Relaxed crystal structures

LiNbS2 (R3m), relaxed in r2SCAN:
{"group": "R3m", "cell": {"a": 3.37, "c": 19.357}, "sites": [["Nb", "3a", 0, 0, 0], ["S", "3a", 0, 0, 0.4148], ["S", "3a", 0, 0, 0.2522], ["Li", "3a", 0, 0, 0.8349]]}

LiNbS2 (R3m), relaxed in r2SCAN:
{"group": "R3m", "cell": {"a": 3.37, "c": 58.17}, "sites": [["Nb", "3a", 0, 0, 0.6667], ["Nb", "3a", 0, 0, 0.1113], ["Nb", "3a", 0, 0, 0.8892], ["S", "3a", 0, 0, 0.0272], ["S", "3a", 0, 0, 0.973], ["S", "3a", 0, 0, 0.7509], ["S", "3a", 0, 0, 0.805], ["S", "3a", 0, 0, 0.1954], ["S", "3a", 0, 0, 0.2496], ["Li", "3a", 0, 0, 0.3891], ["Li", "3a", 0, 0, 0.5003], ["Li", "3a", 0, 0, 0.6116]]}

NaAuS2 (C2/m), relaxed in r2SCAN:
{"group": "C2/m", "cell": {"a": 8.409, "b": 3.533, "c": 8.008, "beta": 129.86}, "sites": [["Au", "2a", 0, 0, 0], ["Na", "2d", 0, 0.5, 0.5], ["S", "4i", 0.6382, 0, 0.2542]]}

LiAuS2 (C2/m), relaxed in r2SCAN:
{"group": "C2/m", "cell": {"a": 7.553, "b": 3.519, "c": 7.317, "beta": 127.12}, "sites": [["Au", "2a", 0, 0, 0], ["Li", "2d", 0, 0.5, 0.5], ["S", "4i", 0.6513, 0, 0.2708]]}

LiAuS2 (Cm), relaxed in PBE:
{"group": "Cm", "cell": {"a": 12.382, "b": 3.552, "c": 4.336, "beta": 113.29}, "sites": [["Au", "2a", 0, 0, 0], ["S", "2a", 0.633, 0, 0.2649], ["S", "2a", 0.3649, 0, 0.7655], ["Li", "2a", 0.2604, 0, 0.1353]]}

SrPtS2 (C2/m), relaxed in PBE:
{"group": "C2/m", "cell": {"a": 8.972, "b": 3.717, "c": 8.137, "beta": 133.75}, "sites": [["Pt", "2a", 0, 0, 0], ["Sr", "2d", 0, 0.5, 0.5], ["S", "4i", 0.6388, 0, 0.2504]]}

NaAuS2 (Amm2), relaxed in r2SCAN:
{"group": "Amm2", "cell": {"a": 6.612, "b": 3.504, "c": 8.015}, "sites": [["Au", "2a", 0, 0, 0], ["Na", "2b", 0.5, 0, 0.2103], ["S", "4c", 0.2388, 0, 0.4978]]}
